Relaxed structures: Fm-3m LiBr(100) on P3121 Te(10-10)

10 cells of LiBr(100) on 6 of Te(10-10), with [01-3] along [1-210]; the film is strained by +3.8% and +3.7% in the plane and −2.1% along its normal. The learned potential PET-MAD placed the film on the substrate, for up to three pairs of terminations. DFT then relaxed up to 6 Å on each side of the interface, with the rest of the substrate held and the rest of the film rigid, and the same atoms of each slab alone.

The interface (70 Br, 70 Li and 108 Te atoms), relaxed in r2SCAN+rVV10:
248
Lattice="8.9331 0 0 0 17.851 0 0 0 53.76" pbc="T T F"
Te 2.749 5.838 6.564
Te 7.215 5.838 6.564
Te 2.749 11.788 6.564
Te 7.215 11.788 6.564
Te 2.749 17.738 6.564
Te 7.215 17.738 6.564
Te 1.069 1.902 7.477
Te 5.535 1.902 7.477
Te 1.069 7.852 7.477
Te 5.535 7.852 7.477
Te 1.069 13.802 7.477
Te 5.535 13.802 7.477
Te 2.817 3.876 8.589
Te 7.284 3.876 8.589
Te 2.817 9.826 8.589
Te 7.284 9.826 8.589
Te 2.817 15.777 8.589
Te 7.284 15.777 8.589
Te 0.573 5.936 10.485
Te 5.039 5.936 10.485
Te 0.573 11.886 10.485
Te 5.039 11.886 10.485
Te 0.573 17.837 10.485
Te 5.039 17.837 10.485
Te 3.282 1.983 11.498
Te 7.748 1.983 11.498
Te 3.282 7.934 11.498
Te 7.748 7.934 11.498
Te 3.282 13.884 11.498
Te 7.748 13.884 11.498
Te 0.592 3.967 12.524
Te 5.059 3.967 12.524
Te 0.592 9.917 12.524
Te 5.059 9.917 12.524
Te 0.592 15.868 12.524
Te 5.059 15.868 12.524
Te 2.826 0 14.34
Te 7.292 0 14.34
Te 2.826 5.95 14.34
Te 7.292 5.95 14.34
Te 2.826 11.901 14.34
Te 7.292 11.901 14.34
Te 1.048 1.983 15.366
Te 5.515 1.983 15.366
Te 1.048 7.934 15.366
Te 5.515 7.934 15.366
Te 1.048 13.884 15.366
Te 5.515 13.884 15.366
Te 2.826 3.967 16.392
Te 7.292 3.967 16.392
Te 2.826 9.917 16.392
Te 7.292 9.917 16.392
Te 2.826 15.868 16.392
Te 7.292 15.868 16.392
Te 0.592 0 18.208
Te 5.059 0 18.208
Te 0.592 5.95 18.208
Te 5.059 5.95 18.208
Te 0.592 11.901 18.208
Te 5.059 11.901 18.208
Te 3.282 1.983 19.234
Te 7.748 1.983 19.234
Te 3.282 7.934 19.234
Te 7.748 7.934 19.234
Te 3.282 13.884 19.234
Te 7.748 13.884 19.234
Te 0.592 3.967 20.261
Te 5.059 3.967 20.261
Te 0.592 9.917 20.261
Te 5.059 9.917 20.261
Te 0.592 15.868 20.261
Te 5.059 15.868 20.261
Te 2.826 0 22.076
Te 7.292 0 22.076
Te 2.826 5.95 22.076
Te 7.292 5.95 22.076
Te 2.826 11.901 22.076
Te 7.292 11.901 22.076
Te 1.048 1.983 23.102
Te 5.515 1.983 23.102
Te 1.048 7.934 23.102
Te 5.515 7.934 23.102
Te 1.048 13.884 23.102
Te 5.515 13.884 23.102
Te 2.807 3.973 24.121
Te 7.27 3.976 24.123
Te 2.797 9.929 24.129
Te 7.271 9.921 24.124
Te 2.819 15.87 24.116
Te 7.28 15.873 24.116
Te 0.615 0.049 25.928
Te 0.485 11.951 25.948
Te 5.061 0.025 25.992
Te 0.541 6.008 25.999
Te 4.98 6.035 25.954
Te 4.994 11.934 25.992
Te 7.767 2.003 27.025
Te 7.663 7.958 27.019
Te 3.173 13.894 26.956
Te 7.678 13.944 27.04
Te 3.326 2.029 27.073
Te 3.2 7.989 27.081
Te 5.093 4.042 27.907
Te 0.424 9.982 27.948
Te 0.455 15.977 27.941
Te 0.561 3.999 27.968
Te 4.911 10.011 28.031
Te 4.82 15.904 27.976
Br 1.438 0.859 31.058
Br 8.867 6.808 31.092
Br 5.043 7.976 31.107
Br 6.839 11.581 31.128
Br 3.521 13.899 31.128
Br 7.002 3.177 31.175
Br 3.151 4.483 31.224
Br 1.782 10.306 31.246
Br 5.321 17.506 31.214
Li 7.721 0.688 31.342
Li 3.805 1.905 31.347
Li 0.464 4.292 31.309
Li 2.37 7.745 31.339
Li 7.419 9.02 31.338
Li 4.17 11.373 31.306
Br 8.595 15.088 31.269
Li 2.056 16.157 31.348
Li 5.558 5.424 31.36
Li 0.29 12.539 31.397
Li 5.92 14.964 31.396
Li 1.48 1.094 33.821
Li 8.697 6.608 33.817
Li 5.078 8.237 33.84
Li 6.854 11.794 33.838
Li 3.362 13.73 33.834
Br 7.827 0.282 33.899
Br 4.185 2.043 33.9
Li 6.903 3.037 33.853
Br 0.613 3.853 33.884
Li 3.215 4.673 33.863
Br 6.002 5.62 33.893
Br 2.449 7.416 33.898
Br 7.784 9.169 33.89
Li 1.607 10.149 33.877
Br 4.269 10.986 33.893
Br 0.666 12.723 33.926
Br 6.007 14.55 33.917
Li 8.644 15.364 33.89
Br 2.438 16.325 33.886
Li 5.14 17.333 33.863
Li 7.787 0.268 36.541
Br 1.534 1.161 36.541
Li 4.214 2.053 36.541
Br 6.894 2.946 36.541
Li 0.64 3.839 36.541
Br 3.32 4.731 36.541
Li 6 5.624 36.541
Br 8.68 6.516 36.541
Li 2.427 7.409 36.541
Br 5.107 8.301 36.541
Li 7.787 9.194 36.541
Br 1.534 10.086 36.541
Li 4.214 10.979 36.541
Br 6.894 11.871 36.541
Li 0.64 12.764 36.541
Br 3.32 13.656 36.541
Li 6 14.549 36.541
Br 8.68 15.442 36.541
Li 2.427 16.334 36.541
Br 5.107 17.227 36.541
Br 7.787 0.268 39.204
Li 1.534 1.161 39.204
Br 4.214 2.053 39.204
Li 6.894 2.946 39.204
Br 0.64 3.839 39.204
Li 3.32 4.731 39.204
Br 6 5.624 39.204
Li 8.68 6.516 39.204
Br 2.427 7.409 39.204
Li 5.107 8.301 39.204
Br 7.787 9.194 39.204
Li 1.534 10.086 39.204
Br 4.214 10.979 39.204
Li 6.894 11.871 39.204
Br 0.64 12.764 39.204
Li 3.32 13.656 39.204
Br 6 14.549 39.204
Li 8.68 15.442 39.204
Br 2.427 16.334 39.204
Li 5.107 17.227 39.204
Li 7.787 0.268 41.866
Br 1.534 1.161 41.866
Li 4.214 2.053 41.866
Br 6.894 2.946 41.866
Li 0.64 3.839 41.866
Br 3.32 4.731 41.866
Li 6 5.624 41.866
Br 8.68 6.516 41.866
Li 2.427 7.409 41.866
Br 5.107 8.301 41.866
Li 7.787 9.194 41.866
Br 1.534 10.086 41.866
Li 4.214 10.979 41.866
Br 6.894 11.871 41.866
Li 0.64 12.764 41.866
Br 3.32 13.656 41.866
Li 6 14.549 41.866
Br 8.68 15.442 41.866
Li 2.427 16.334 41.866
Br 5.107 17.227 41.866
Br 7.784 0.267 44.489
Br 4.211 2.052 44.489
Br 0.637 3.837 44.489
Br 5.997 5.622 44.489
Br 2.424 7.407 44.489
Br 7.784 9.192 44.489
Br 4.211 10.977 44.489
Br 0.637 12.763 44.489
Br 5.997 14.548 44.489
Br 2.424 16.333 44.489
Li 1.55 1.174 44.569
Li 6.91 2.959 44.569
Li 3.337 4.744 44.569
Li 8.697 6.529 44.569
Li 5.123 8.314 44.569
Li 1.55 10.099 44.569
Li 6.91 11.884 44.569
Li 3.337 13.669 44.569
Li 8.697 15.454 44.569
Li 5.123 17.24 44.569
Li 7.79 0.276 47.017
Li 4.217 2.061 47.017
Li 0.643 3.846 47.017
Li 6.003 5.631 47.017
Li 2.43 7.416 47.017
Li 7.79 9.201 47.017
Li 4.217 10.986 47.017
Li 0.643 12.771 47.017
Li 6.003 14.556 47.017
Li 2.43 16.342 47.017
Br 1.534 1.161 47.229
Br 6.894 2.946 47.229
Br 3.32 4.732 47.229
Br 8.68 6.517 47.229
Br 5.107 8.302 47.229
Br 1.534 10.087 47.229
Br 6.894 11.872 47.229
Br 3.32 13.657 47.229
Br 8.68 15.442 47.229
Br 5.107 17.227 47.229

The strained slab of Fm-3m LiBr(100) alone (70 Br and 70 Li atoms), relaxed in r2SCAN+rVV10:
140
Lattice="8.9331 0 0 0 17.851 0 0 0 30.24" pbc="T T F"
Br 1.443 0.903 7.096
Br 7.049 3.164 7.086
Br 3.231 4.474 7.094
Br 8.833 6.734 7.091
Br 5.02 8.048 7.094
Br 1.678 10.308 7.1
Br 6.806 11.62 7.094
Br 3.469 13.873 7.093
Br 8.594 15.186 7.092
Br 5.253 17.445 7.095
Li 7.663 0.687 7.35
Li 0.536 4.245 7.335
Li 5.603 5.452 7.338
Li 2.304 7.821 7.35
Li 7.385 9.023 7.343
Li 4.109 11.391 7.343
Li 0.237 12.601 7.343
Li 5.887 14.961 7.346
Li 2.029 16.17 7.336
Li 3.8 1.89 7.351
Br 7.807 0.236 9.844
Li 1.434 1.084 9.767
Br 4.253 2.053 9.847
Li 6.887 3.056 9.762
Br 0.651 3.811 9.847
Li 3.235 4.689 9.767
Br 6.031 5.626 9.84
Li 8.689 6.605 9.76
Br 2.449 7.368 9.844
Li 5.032 8.237 9.764
Br 7.812 9.195 9.847
Li 1.536 10.222 9.769
Br 4.226 10.951 9.847
Li 6.828 11.796 9.768
Br 0.667 12.759 9.844
Li 3.346 13.749 9.763
Br 6.016 14.521 9.846
Li 8.61 15.381 9.759
Br 2.451 16.33 9.848
Li 5.113 17.329 9.767
Li 7.791 0.261 12.467
Br 1.538 1.154 12.467
Li 4.218 2.046 12.467
Br 6.898 2.939 12.467
Li 0.645 3.832 12.467
Br 3.325 4.724 12.467
Li 6.005 5.617 12.467
Br 8.684 6.509 12.467
Li 2.431 7.402 12.467
Br 5.111 8.294 12.467
Li 7.791 9.187 12.467
Br 1.538 10.079 12.467
Li 4.218 10.972 12.467
Br 6.898 11.864 12.467
Li 0.645 12.757 12.467
Br 3.325 13.65 12.467
Li 6.005 14.542 12.467
Br 8.684 15.435 12.467
Li 2.431 16.327 12.467
Br 5.111 17.22 12.467
Br 7.791 0.261 15.129
Li 1.538 1.154 15.129
Br 4.218 2.046 15.129
Li 6.898 2.939 15.129
Br 0.645 3.832 15.129
Li 3.325 4.724 15.129
Br 6.005 5.617 15.129
Li 8.684 6.509 15.129
Br 2.431 7.402 15.129
Li 5.111 8.294 15.129
Br 7.791 9.187 15.129
Li 1.538 10.079 15.129
Br 4.218 10.972 15.129
Li 6.898 11.864 15.129
Br 0.645 12.757 15.129
Li 3.325 13.65 15.129
Br 6.005 14.542 15.129
Li 8.684 15.435 15.129
Br 2.431 16.327 15.129
Li 5.111 17.22 15.129
Li 7.791 0.261 17.791
Br 1.538 1.154 17.791
Li 4.218 2.046 17.791
Br 6.898 2.939 17.791
Li 0.645 3.832 17.791
Br 3.325 4.724 17.791
Li 6.005 5.617 17.791
Br 8.684 6.509 17.791
Li 2.431 7.402 17.791
Br 5.111 8.294 17.791
Li 7.791 9.187 17.791
Br 1.538 10.079 17.791
Li 4.218 10.972 17.791
Br 6.898 11.864 17.791
Li 0.645 12.757 17.791
Br 3.325 13.65 17.791
Li 6.005 14.542 17.791
Br 8.684 15.435 17.791
Li 2.431 16.327 17.791
Br 5.111 17.22 17.791
Br 7.788 0.26 20.415
Br 4.215 2.045 20.415
Br 0.642 3.83 20.415
Br 6.002 5.615 20.415
Br 2.428 7.4 20.415
Br 7.788 9.185 20.415
Br 4.215 10.97 20.415
Br 0.642 12.756 20.415
Br 6.002 14.541 20.415
Br 2.428 16.326 20.415
Li 1.554 1.167 20.494
Li 6.914 2.952 20.494
Li 3.341 4.737 20.494
Li 8.701 6.522 20.494
Li 5.128 8.307 20.494
Li 1.554 10.092 20.494
Li 6.914 11.877 20.494
Li 3.341 13.662 20.494
Li 8.701 15.447 20.494
Li 5.128 17.233 20.494
Li 7.794 0.269 22.942
Li 4.221 2.054 22.942
Li 0.647 3.839 22.942
Li 6.007 5.624 22.942
Li 2.434 7.409 22.942
Li 7.794 9.194 22.942
Li 4.221 10.979 22.942
Li 0.647 12.764 22.942
Li 6.007 14.55 22.942
Li 2.434 16.335 22.942
Br 1.538 1.154 23.154
Br 6.898 2.939 23.154
Br 3.325 4.725 23.154
Br 8.684 6.51 23.154
Br 5.111 8.295 23.154
Br 1.538 10.08 23.154
Br 6.898 11.865 23.154
Br 3.325 13.65 23.154
Br 8.684 15.435 23.154
Br 5.111 17.22 23.154
